Relaxed structures from a DFT study of Br2 adsorbed on bare Ru(0001)

They can include metastable forms and reference structures, such as a clean host or a free molecule. Learned potentials proposed many of the starting structures, and made any amorphous part.

A slab (Br2Ru64), relaxed in r2SCAN+rVV10 with the first 32 atoms held:
66
Lattice="10.788 0 0 -5.394 9.3427 0 0 0 23" pbc="T T F"
Ru 0 1.557 5
Ru 2.697 1.557 5
Ru 5.394 1.557 5
Ru 8.091 1.557 5
Ru -1.349 3.893 5
Ru 1.349 3.893 5
Ru 4.045 3.893 5
Ru 6.743 3.893 5
Ru -2.697 6.229 5
Ru 0 6.229 5
Ru 2.697 6.229 5
Ru 5.394 6.229 5
Ru -4.045 8.564 5
Ru -1.349 8.564 5
Ru 1.349 8.564 5
Ru 4.045 8.564 5
Ru 1.349 0.779 7.126
Ru 4.045 0.779 7.126
Ru 6.743 0.779 7.126
Ru 9.44 0.779 7.126
Ru 0 3.114 7.126
Ru 2.697 3.114 7.126
Ru 5.394 3.114 7.126
Ru 8.091 3.114 7.126
Ru -1.349 5.45 7.126
Ru 1.349 5.45 7.126
Ru 4.045 5.45 7.126
Ru 6.743 5.45 7.126
Ru -2.697 7.786 7.126
Ru 0 7.786 7.126
Ru 2.697 7.786 7.126
Ru 5.394 7.786 7.126
Ru 0.012 1.559 9.245
Ru 2.697 1.555 9.249
Ru 5.409 1.551 9.242
Ru 1.349 3.894 9.244
Ru 4.052 3.895 9.249
Ru -2.687 6.224 9.25
Ru 2.706 6.218 9.244
Ru 5.397 6.22 9.248
Ru -4.037 8.559 9.229
Ru 1.355 8.56 9.25
Ru 4.052 8.554 9.248
Ru 8.098 1.553 9.251
Ru -1.339 3.885 9.255
Ru 6.758 3.893 9.252
Ru 0.014 6.225 9.252
Ru -1.337 8.548 9.255
Ru 1.333 0.765 11.305
Ru 4.078 0.784 11.288
Ru 6.78 0.754 11.291
Ru 9.415 0.795 11.283
Ru -0.012 3.123 11.291
Ru 2.7 3.124 11.306
Ru 5.404 3.118 11.303
Ru 8.116 3.114 11.294
Ru -1.336 5.434 11.292
Ru 6.757 5.424 11.284
Ru 1.347 5.46 11.297
Ru 4.041 5.474 11.291
Ru -2.691 7.772 11.311
Ru 0.028 7.766 11.293
Ru 2.687 7.781 11.292
Ru 5.391 7.772 11.315
Br 4.055 2.336 13.375
Br -4.046 8.557 13.384

A slab (Br2Ru64), relaxed in r2SCAN+rVV10 with the first 32 atoms held:
66
Lattice="10.788 0 0 -5.394 9.3427 0 0 0 23" pbc="T T F"
Ru 0 1.56 5
Ru 2.7 1.56 5
Ru 5.39 1.56 5
Ru 8.09 1.56 5
Ru -1.35 3.89 5
Ru 1.35 3.89 5
Ru 4.04 3.89 5
Ru 6.74 3.89 5
Ru -2.7 6.23 5
Ru 0 6.23 5
Ru 2.7 6.23 5
Ru 5.39 6.23 5
Ru -4.04 8.56 5
Ru -1.35 8.56 5
Ru 1.35 8.56 5
Ru 4.04 8.56 5
Ru 1.35 0.78 7.13
Ru 4.04 0.78 7.13
Ru 6.74 0.78 7.13
Ru 9.44 0.78 7.13
Ru 0 3.11 7.13
Ru 2.7 3.11 7.13
Ru 5.39 3.11 7.13
Ru 8.09 3.11 7.13
Ru -1.35 5.45 7.13
Ru 1.35 5.45 7.13
Ru 4.04 5.45 7.13
Ru 6.74 5.45 7.13
Ru -2.7 7.79 7.13
Ru 0 7.79 7.13
Ru 2.7 7.79 7.13
Ru 5.39 7.79 7.13
Ru -1.346 3.883 9.247
Ru 1.362 3.886 9.25
Ru 4.049 3.892 9.247
Ru 0.01 6.231 9.25
Ru -1.342 8.56 9.233
Ru 1.36 8.557 9.248
Ru 0.006 1.545 9.256
Ru 2.703 1.559 9.253
Ru 5.397 1.558 9.253
Ru 8.1 1.553 9.255
Ru 6.751 3.888 9.255
Ru -2.704 6.226 9.256
Ru 2.712 6.231 9.251
Ru 5.399 6.218 9.254
Ru -4.039 8.558 9.256
Ru 4.051 8.561 9.26
Ru 1.328 0.78 11.288
Ru 4.042 0.787 11.321
Ru 6.777 0.798 11.288
Ru 9.437 0.757 11.299
Ru 0.008 3.105 11.309
Ru 2.727 3.109 11.292
Ru 5.399 3.128 11.297
Ru 8.061 3.091 11.296
Ru -1.352 5.419 11.292
Ru 1.362 5.443 11.306
Ru 4.058 5.449 11.301
Ru 6.719 5.435 11.297
Ru -2.705 7.787 11.316
Ru 0.008 7.807 11.307
Ru 2.719 7.794 11.295
Ru 5.385 7.783 11.297
Br -0.01 4.667 13.377
Br -1.334 8.563 13.387

A slab (Br2Ru64), relaxed in rev-vdW-DF2 with the first 32 atoms held:
66
Lattice="10.8452 0 0 -5.4226 9.3922 0 0 0 23.1219" pbc="T T F"
Ru 0 1.565 5.027
Ru 2.711 1.565 5.027
Ru 5.423 1.565 5.027
Ru 8.134 1.565 5.027
Ru -1.356 3.914 5.027
Ru 1.356 3.914 5.027
Ru 4.066 3.914 5.027
Ru 6.779 3.914 5.027
Ru -2.711 6.262 5.027
Ru 0 6.262 5.027
Ru 2.711 6.262 5.027
Ru 5.423 6.262 5.027
Ru -4.066 8.609 5.027
Ru -1.356 8.609 5.027
Ru 1.356 8.609 5.027
Ru 4.066 8.609 5.027
Ru 1.356 0.783 7.164
Ru 4.066 0.783 7.164
Ru 6.779 0.783 7.164
Ru 9.49 0.783 7.164
Ru 0 3.131 7.164
Ru 2.711 3.131 7.164
Ru 5.423 3.131 7.164
Ru 8.134 3.131 7.164
Ru -1.356 5.479 7.164
Ru 1.356 5.479 7.164
Ru 4.066 5.479 7.164
Ru 6.779 5.479 7.164
Ru -2.711 7.827 7.164
Ru 0 7.827 7.164
Ru 2.711 7.827 7.164
Ru 5.423 7.827 7.164
Ru 0.01 1.567 9.293
Ru 2.71 1.563 9.298
Ru 5.437 1.56 9.291
Ru 8.14 1.561 9.297
Ru -1.347 3.906 9.303
Ru 1.355 3.916 9.293
Ru 4.073 3.916 9.298
Ru 6.792 3.916 9.298
Ru -2.703 6.258 9.299
Ru 0.013 6.259 9.298
Ru 2.72 6.252 9.291
Ru 5.425 6.253 9.296
Ru -4.06 8.606 9.277
Ru -1.345 8.595 9.304
Ru 1.361 8.606 9.297
Ru 4.072 8.601 9.296
Ru 4.1 0.786 11.35
Ru 9.463 0.8 11.344
Ru 6.791 5.451 11.345
Ru 1.338 0.774 11.367
Ru 6.816 0.759 11.352
Ru -0.012 3.139 11.352
Ru 2.712 3.143 11.367
Ru 5.437 3.136 11.365
Ru 8.156 3.132 11.354
Ru -1.344 5.465 11.353
Ru 1.354 5.489 11.358
Ru 4.062 5.505 11.353
Ru -2.703 7.813 11.373
Ru 0.027 7.808 11.353
Ru 2.702 7.822 11.353
Ru 5.417 7.812 11.376
Br 4.076 2.349 13.434
Br -4.068 8.603 13.443

A slab (Br2Ru64), relaxed in vdW-DF2 with the first 32 atoms held:
66
Lattice="11.1785 0 0 -5.5893 9.6809 0 0 0 23.8326" pbc="T T F"
Ru 0 1.613 5.181
Ru 2.795 1.613 5.181
Ru 5.589 1.613 5.181
Ru 8.384 1.613 5.181
Ru -1.398 4.034 5.181
Ru 1.398 4.034 5.181
Ru 4.191 4.034 5.181
Ru 6.987 4.034 5.181
Ru -2.795 6.455 5.181
Ru 0 6.455 5.181
Ru 2.795 6.455 5.181
Ru 5.589 6.455 5.181
Ru -4.191 8.874 5.181
Ru -1.398 8.874 5.181
Ru 1.398 8.874 5.181
Ru 4.191 8.874 5.181
Ru 1.398 0.807 7.384
Ru 4.191 0.807 7.384
Ru 6.987 0.807 7.384
Ru 9.782 0.807 7.384
Ru 0 3.227 7.384
Ru 2.795 3.227 7.384
Ru 5.589 3.227 7.384
Ru 8.384 3.227 7.384
Ru -1.398 5.647 7.384
Ru 1.398 5.647 7.384
Ru 4.191 5.647 7.384
Ru 6.987 5.647 7.384
Ru -2.795 8.068 7.384
Ru 0 8.068 7.384
Ru 2.795 8.068 7.384
Ru 5.589 8.068 7.384
Ru 0.011 1.617 9.579
Ru 2.791 1.612 9.587
Ru 5.603 1.609 9.578
Ru 8.389 1.61 9.582
Ru -1.389 4.026 9.588
Ru 1.397 4.035 9.582
Ru 4.197 4.037 9.584
Ru 6.998 4.035 9.586
Ru 2.802 6.445 9.575
Ru 5.59 6.448 9.583
Ru -2.785 6.452 9.586
Ru 0.013 6.452 9.584
Ru -4.185 8.87 9.563
Ru -1.388 8.86 9.596
Ru 1.402 8.871 9.582
Ru 4.197 8.865 9.582
Ru 1.375 0.798 11.71
Ru 4.229 0.809 11.693
Ru 7.027 0.781 11.695
Ru 9.751 0.827 11.687
Ru -0.014 3.236 11.7
Ru 2.791 3.243 11.714
Ru 5.606 3.235 11.711
Ru 8.407 3.228 11.7
Ru -1.386 5.634 11.699
Ru 6.999 5.616 11.689
Ru 1.395 5.659 11.705
Ru 4.185 5.677 11.697
Ru 0.028 8.048 11.701
Ru -2.786 8.051 11.72
Ru 2.783 8.063 11.699
Ru 5.58 8.053 11.722
Br 4.206 2.423 13.906
Br -4.196 8.867 13.919

A slab (Br2Ru64), relaxed in RPBE with the first 32 atoms held:
66
Lattice="10.939 0 0 -5.4695 9.4735 0 0 0 23.322" pbc="T T F"
Ru 0 1.579 5.07
Ru 2.735 1.579 5.07
Ru 5.47 1.579 5.07
Ru 8.204 1.579 5.07
Ru -1.368 3.947 5.07
Ru 1.368 3.947 5.07
Ru 4.102 3.947 5.07
Ru 6.837 3.947 5.07
Ru -2.735 6.316 5.07
Ru 0 6.316 5.07
Ru 2.735 6.316 5.07
Ru 5.469 6.316 5.07
Ru -4.102 8.684 5.07
Ru -1.368 8.684 5.07
Ru 1.368 8.684 5.07
Ru 4.102 8.684 5.07
Ru 1.368 0.79 7.226
Ru 4.102 0.79 7.226
Ru 6.837 0.79 7.226
Ru 9.572 0.79 7.226
Ru 0 3.158 7.226
Ru 2.735 3.158 7.226
Ru 5.469 3.158 7.226
Ru 8.204 3.158 7.226
Ru -1.368 5.526 7.226
Ru 1.368 5.526 7.226
Ru 4.102 5.526 7.226
Ru 6.837 5.526 7.226
Ru -2.735 7.895 7.226
Ru 0 7.895 7.226
Ru 2.735 7.895 7.226
Ru 5.47 7.895 7.226
Ru 0.011 1.581 9.375
Ru 2.733 1.577 9.381
Ru 5.484 1.573 9.373
Ru 8.21 1.575 9.379
Ru -1.358 3.94 9.384
Ru 1.368 3.948 9.376
Ru 4.108 3.95 9.379
Ru 6.851 3.949 9.38
Ru -2.725 6.312 9.381
Ru 0.013 6.313 9.38
Ru 2.743 6.306 9.372
Ru 5.472 6.308 9.377
Ru -4.095 8.68 9.359
Ru -1.357 8.671 9.389
Ru 1.373 8.68 9.379
Ru 4.108 8.675 9.377
Ru 4.136 0.797 11.446
Ru 6.875 0.765 11.444
Ru 9.544 0.807 11.437
Ru -0.014 3.167 11.446
Ru 8.228 3.159 11.447
Ru -1.355 5.511 11.446
Ru 6.85 5.498 11.437
Ru 4.096 5.552 11.445
Ru 0.028 7.875 11.448
Ru 2.723 7.89 11.446
Ru 1.349 0.775 11.462
Ru 2.739 3.17 11.463
Ru 5.481 3.163 11.46
Ru 1.364 5.538 11.452
Ru -2.731 7.882 11.468
Ru 5.465 7.881 11.47
Br 4.122 2.383 13.568
Br -4.114 8.664 13.578
